Relaxed crystal structures

Li2Nb4O11 (C2/c), relaxed in r2SCANh:
{"group": "C2/c", "cell": {"a": 10.932, "b": 6.138, "c": 12.672, "beta": 106.85}, "sites": [["Li", "8f", 0.1074, 0.2563, 0.5586], ["Nb", "4c", 0.25, 0.25, 0], ["Nb", "4e", 0, 0.6168, 0.25], ["Nb", "8f", 0.1755, 0.075, 0.2486], ["O", "4e", 0, 0.9912, 0.25], ["O", "8f", 0.077, 0.3375, 0.9078], ["O", "8f", 0.1153, 0.3656, 0.2474], ["O", "8f", 0.1576, 0.2532, 0.7206], ["O", "8f", 0.1692, 0.0732, 0.0935], ["O", "8f", 0.2466, 0.0092, 0.4058]]}

Li3AuNb8O22 (P1), relaxed in r2SCANh:
{"group": "P1", "cell": {"a": 6.064, "b": 6.352, "c": 12.855, "alpha": 90.67, "beta": 105.01, "gamma": 118.87}, "sites": [["Au", "1a", 0.8642, 0.7155, 0.5098], ["Li", "1a", 0.0708, 0.3572, 0.5476], ["Li", "1a", 0.3282, 0.8574, 0.0586], ["Li", "1a", 0.8392, 0.2287, 0.9448], ["Nb", "1a", 0.5, 0.4643, 0.013], ["Nb", "1a", 0.4589, -0.02, 0.5119], ["Nb", "1a", 0.3642, 0.7522, 0.7693], ["Nb", "1a", 0.6569, 0.2507, 0.2672], ["Nb", "1a", -0.0136, 0.0992, 0.7538], ["Nb", "1a", 1.0079, 0.8962, 0.2346], ["Nb", "1a", 0.625, 0.3992, 0.7479], ["Nb", "1a", 0.3769, 0.6031, 0.2608], ["O", "1a", 0.7056, 0.7502, 0.7506], ["O", "1a", 0.297, 0.2485, 0.248], ["O", "1a", 0.5299, 0.2293, 0.0855], ["O", "1a", 0.4566, 0.7562, 0.9138], ["O", "1a", 0.7127, 0.2333, 0.4112], ["O", "1a", 0.2431, 0.7267, 0.5803], ["O", "1a", 0.2139, 0.9811, 0.756], ["O", "1a", 0.7911, 0.0201, 0.2391], ["O", "1a", 0.9716, 0.5257, 0.7472], ["O", "1a", 0.0298, 0.4709, 0.259], ["O", "1a", 0.7169, 0.5945, 0.272], ["O", "1a", 0.2824, 0.4082, 0.7195], ["O", "1a", 0.3418, 0.8982, 0.2177], ["O", "1a", 0.6653, 0.0959, 0.7804], ["O", "1a", 0.1444, 0.2515, 0.9052], ["O", "1a", 0.8531, 0.7445, 0.0851], ["O", "1a", 0.4697, 0.2363, 0.5922], ["O", "1a", 0.5255, 0.7299, 0.4162], ["O", "1a", 0.8218, 0.0805, 0.6001], ["O", "1a", 0.1957, 0.9306, 0.3874], ["O", "1a", 0.6593, 0.4202, 0.9], ["O", "1a", 0.3322, 0.5598, 0.0962]]}

Li2Nb4O11 (Cc), no spin, relaxed in r2SCANh:
{"group": "Cc", "cell": {"a": 11.115, "b": 6.084, "c": 12.644, "beta": 105.61}, "sites": [["Li", "4a", 0, 0.0981, 0], ["Li", "4a", 0.2413, 0.2699, 0.6078], ["Nb", "4a", 0.0836, 0.1206, 0.7828], ["Nb", "4a", 0.2643, 0.4232, 0.3029], ["Nb", "4a", 0.3176, 0.2281, 0.0445], ["Nb", "4a", 0.4188, 0.0716, 0.809], ["O", "4a", 0.0136, 0.1274, 0.636], ["O", "4a", 0.0893, 0.4741, 0.798], ["O", "4a", 0.1635, 0.1361, 0.9643], ["O", "4a", 0.2038, 0.1381, 0.2986], ["O", "4a", 0.2502, 0.2433, 0.7709], ["O", "4a", 0.2653, 0.4236, 0.1481], ["O", "4a", 0.3244, 0.4926, 0.4574], ["O", "4a", 0.3509, 0.0091, 0.6485], ["O", "4a", 0.4169, 0.0829, 0.958], ["O", "4a", 0.4346, 0.2635, 0.3316], ["O", "4a", 0.4816, 0.3547, 0.8078]]}

Li3InNb8O22 (P1), relaxed in r2SCANh:
{"group": "P1", "cell": {"a": 6.126, "b": 6.33, "c": 12.749, "alpha": 91.06, "beta": 103.79, "gamma": 119.04}, "sites": [["In", "1a", 0.8358, 0.6645, 0.5027], ["Li", "1a", 0.189, 0.3439, 0.5627], ["Li", "1a", 0.2276, 0.8443, 0.0589], ["Li", "1a", 0.8224, 0.1956, 0.9415], ["Nb", "1a", 0.5089, 0.4843, 0.008], ["Nb", "1a", 0.4921, -0.0154, 0.5064], ["Nb", "1a", 0.38, 0.7548, 0.7628], ["Nb", "1a", 0.6323, 0.2484, 0.2572], ["Nb", "1a", 0.0061, 0.1038, 0.7537], ["Nb", "1a", 0.9978, 0.898, 0.2491], ["Nb", "1a", 0.6494, 0.4015, 0.7477], ["Nb", "1a", 0.3464, 0.5974, 0.2486], ["O", "1a", 0.7362, 0.7542, 0.7525], ["O", "1a", 0.2662, 0.2489, 0.2494], ["O", "1a", 0.5041, 0.2385, 0.0871], ["O", "1a", 0.4848, 0.757, 0.9095], ["O", "1a", 0.6786, 0.2412, 0.4051], ["O", "1a", 0.3346, 0.7438, 0.59], ["O", "1a", 0.2311, 0.9827, 0.7534], ["O", "1a", 0.7693, 0.0166, 0.2432], ["O", "1a", 0.9958, 0.5253, 0.7476], ["O", "1a", -0.0007, 0.4759, 0.2493], ["O", "1a", 0.6912, 0.5938, 0.2794], ["O", "1a", 0.3097, 0.4106, 0.723], ["O", "1a", 0.3163, 0.9038, 0.218], ["O", "1a", 0.6839, 0.0996, 0.7794], ["O", "1a", 0.1494, 0.2503, 0.9043], ["O", "1a", 0.8475, 0.7471, 0.0929], ["O", "1a", 0.4871, 0.2475, 0.5947], ["O", "1a", 0.4844, 0.7473, 0.4012], ["O", "1a", 0.8502, 0.0929, 0.5955], ["O", "1a", 0.1622, 0.9315, 0.4034], ["O", "1a", 0.6694, 0.4192, 0.9036], ["O", "1a", 0.3251, 0.5775, 0.0923]]}

NaLi3Nb8O22 (P1), relaxed in r2SCANh:
{"group": "P1", "cell": {"a": 6.098, "b": 6.304, "c": 12.726, "alpha": 91.28, "beta": 103.86, "gamma": 118.99}, "sites": [["Na", "1a", 0.836, 0.6669, 0.493], ["Li", "1a", 0.1738, 0.3347, 0.5588], ["Li", "1a", 0.2385, 0.8482, 0.0613], ["Li", "1a", 0.8235, 0.1956, 0.9426], ["Nb", "1a", 0.5087, 0.4778, 0.0095], ["Nb", "1a", 0.4827, -0.0269, 0.5064], ["Nb", "1a", 0.3786, 0.7513, 0.7639], ["Nb", "1a", 0.6379, 0.2512, 0.2641], ["Nb", "1a", 0.0039, 0.1009, 0.7525], ["Nb", "1a", 0.9981, 0.8958, 0.2496], ["Nb", "1a", 0.6461, 0.3975, 0.7463], ["Nb", "1a", 0.35, 0.5976, 0.2504], ["O", "1a", 0.7322, 0.7499, 0.7511], ["O", "1a", 0.2704, 0.2498, 0.2524], ["O", "1a", 0.5068, 0.2355, 0.0884], ["O", "1a", 0.4831, 0.7583, 0.9105], ["O", "1a", 0.6906, 0.2516, 0.4113], ["O", "1a", 0.31, 0.7377, 0.5879], ["O", "1a", 0.2299, 0.9803, 0.7522], ["O", "1a", 0.7731, 0.0184, 0.246], ["O", "1a", 0.9934, 0.5222, 0.7457], ["O", "1a", 0.0029, 0.4784, 0.2522], ["O", "1a", 0.6934, 0.5948, 0.2794], ["O", "1a", 0.3054, 0.4063, 0.7206], ["O", "1a", 0.3215, 0.9058, 0.2216], ["O", "1a", 0.6821, 0.0966, 0.7781], ["O", "1a", 0.1495, 0.2498, 0.9047], ["O", "1a", 0.8507, 0.7479, 0.0936], ["O", "1a", 0.4996, 0.259, 0.5921], ["O", "1a", 0.4931, 0.7456, 0.405], ["O", "1a", 0.8466, 0.0707, 0.5942], ["O", "1a", 0.1624, 0.9291, 0.4049], ["O", "1a", 0.6683, 0.4172, 0.9038], ["O", "1a", 0.3252, 0.5761, 0.094]]}

Li3TlNb8O22 (P1), relaxed in r2SCANh:
{"group": "P1", "cell": {"a": 6.124, "b": 6.331, "c": 12.784, "alpha": 91.18, "beta": 103.76, "gamma": 119.03}, "sites": [["Tl", "1a", 0.8385, 0.6633, 0.5167], ["Li", "1a", 0.189, 0.3389, 0.5636], ["Li", "1a", 0.2265, 0.8452, 0.06], ["Li", "1a", 0.8248, 0.1974, 0.9431], ["Nb", "1a", 0.5108, 0.4859, 0.011], ["Nb", "1a", 0.4911, -0.0167, 0.507], ["Nb", "1a", 0.3805, 0.754, 0.7639], ["Nb", "1a", 0.6329, 0.2493, 0.2587], ["Nb", "1a", 0.0065, 0.105, 0.7551], ["Nb", "1a", 0.9986, 0.8985, 0.2506], ["Nb", "1a", 0.6482, 0.3995, 0.7501], ["Nb", "1a", 0.3469, 0.5981, 0.2494], ["O", "1a", 0.7362, 0.7531, 0.7524], ["O", "1a", 0.2677, 0.25, 0.2496], ["O", "1a", 0.5044, 0.2377, 0.087], ["O", "1a", 0.4838, 0.7565, 0.9095], ["O", "1a", 0.6798, 0.236, 0.4048], ["O", "1a", 0.3377, 0.7425, 0.5907], ["O", "1a", 0.2305, 0.9821, 0.7524], ["O", "1a", 0.7696, 0.0166, 0.2428], ["O", "1a", 0.9944, 0.5234, 0.7474], ["O", "1a", -0.0008, 0.476, 0.2492], ["O", "1a", 0.6906, 0.5939, 0.2777], ["O", "1a", 0.3099, 0.4099, 0.7239], ["O", "1a", 0.3163, 0.9043, 0.2181], ["O", "1a", 0.6841, 0.0985, 0.7805], ["O", "1a", 0.1499, 0.2497, 0.9045], ["O", "1a", 0.8486, 0.7479, 0.0926], ["O", "1a", 0.4868, 0.2467, 0.5957], ["O", "1a", 0.4785, 0.747, 0.4004], ["O", "1a", 0.8499, 0.0942, 0.5965], ["O", "1a", 0.1673, 0.9385, 0.403], ["O", "1a", 0.6695, 0.419, 0.9042], ["O", "1a", 0.3236, 0.5769, 0.0919]]}

Li3CuNb8O22 (P1), relaxed in r2SCANh:
{"group": "P1", "cell": {"a": 6.088, "b": 6.32, "c": 12.79, "alpha": 91.47, "beta": 103.96, "gamma": 118.81}, "sites": [["Cu", "1a", 0.4825, 0.9734, 0.0062], ["Li", "1a", 0.1685, 0.3424, 0.5591], ["Li", "1a", -0.1922, 0.6845, 0.4395], ["Li", "1a", 0.9853, 0.3845, 0.9673], ["Nb", "1a", 0.5231, 0.4786, 0.0024], ["Nb", "1a", 0.4834, -0.0329, 0.5025], ["Nb", "1a", 0.3825, 0.7592, 0.7582], ["Nb", "1a", 0.6342, 0.2486, 0.2647], ["Nb", "1a", 0.0029, 0.1026, 0.7508], ["Nb", "1a", 1.0018, 0.8996, 0.2486], ["Nb", "1a", 0.6463, 0.3981, 0.7385], ["Nb", "1a", 0.3429, 0.5977, 0.2423], ["O", "1a", 0.7331, 0.7557, 0.7501], ["O", "1a", 0.2697, 0.2472, 0.2527], ["O", "1a", 0.5277, 0.2413, 0.0891], ["O", "1a", 0.4727, 0.7457, 0.9099], ["O", "1a", 0.6886, 0.2573, 0.4118], ["O", "1a", 0.3232, 0.742, 0.5904], ["O", "1a", 0.2319, 0.9838, 0.7505], ["O", "1a", 0.774, 0.0201, 0.2485], ["O", "1a", 0.9963, 0.5287, 0.7429], ["O", "1a", 0.0038, 0.4785, 0.2526], ["O", "1a", 0.6887, 0.5933, 0.2785], ["O", "1a", 0.3099, 0.4121, 0.721], ["O", "1a", 0.3226, 0.9055, 0.2239], ["O", "1a", 0.6832, 0.1028, 0.7763], ["O", "1a", 0.1619, 0.259, 0.9017], ["O", "1a", 0.8321, 0.7491, 0.0971], ["O", "1a", 0.4935, 0.2551, 0.5904], ["O", "1a", 0.5034, 0.7482, 0.4053], ["O", "1a", 0.8473, 0.0813, 0.5947], ["O", "1a", 0.1504, 0.9149, 0.4057], ["O", "1a", 0.6907, 0.4379, 0.9035], ["O", "1a", 0.308, 0.5505, 0.0907]]}

Li3AgNb8O22 (P1), relaxed in r2SCANh:
{"group": "P1", "cell": {"a": 6.095, "b": 6.311, "c": 12.748, "alpha": 91.4, "beta": 103.83, "gamma": 119.1}, "sites": [["Ag", "1a", 0.8249, 0.6592, 0.5127], ["Li", "1a", 0.1611, 0.34, 0.5586], ["Li", "1a", 0.237, 0.8468, 0.0615], ["Li", "1a", 0.8248, 0.1979, 0.9432], ["Nb", "1a", 0.5048, 0.4762, 0.0108], ["Nb", "1a", 0.4748, -0.0276, 0.5072], ["Nb", "1a", 0.3785, 0.7516, 0.7652], ["Nb", "1a", 0.6383, 0.2526, 0.2651], ["Nb", "1a", 0.0023, 0.1, 0.752], ["Nb", "1a", 0.9963, 0.8964, 0.2478], ["Nb", "1a", 0.6447, 0.3974, 0.7484], ["Nb", "1a", 0.352, 0.6, 0.2519], ["O", "1a", 0.7313, 0.7498, 0.7518], ["O", "1a", 0.2719, 0.251, 0.2531], ["O", "1a", 0.5063, 0.2348, 0.0883], ["O", "1a", 0.4818, 0.7589, 0.9111], ["O", "1a", 0.6917, 0.2535, 0.4123], ["O", "1a", 0.3062, 0.7333, 0.588], ["O", "1a", 0.231, 0.9817, 0.7525], ["O", "1a", 0.7725, 0.019, 0.2459], ["O", "1a", 0.9921, 0.5228, 0.7464], ["O", "1a", 0.0037, 0.4774, 0.2526], ["O", "1a", 0.6921, 0.5946, 0.2753], ["O", "1a", 0.3042, 0.4064, 0.7206], ["O", "1a", 0.322, 0.9064, 0.2217], ["O", "1a", 0.682, 0.0966, 0.7787], ["O", "1a", 0.15, 0.2506, 0.9045], ["O", "1a", 0.8519, 0.7499, 0.0924], ["O", "1a", 0.4978, 0.2551, 0.5928], ["O", "1a", 0.4968, 0.7481, 0.4053], ["O", "1a", 0.8438, 0.0711, 0.595], ["O", "1a", 0.1626, 0.9265, 0.403], ["O", "1a", 0.6679, 0.4179, 0.9039], ["O", "1a", 0.3233, 0.5751, 0.0936]]}
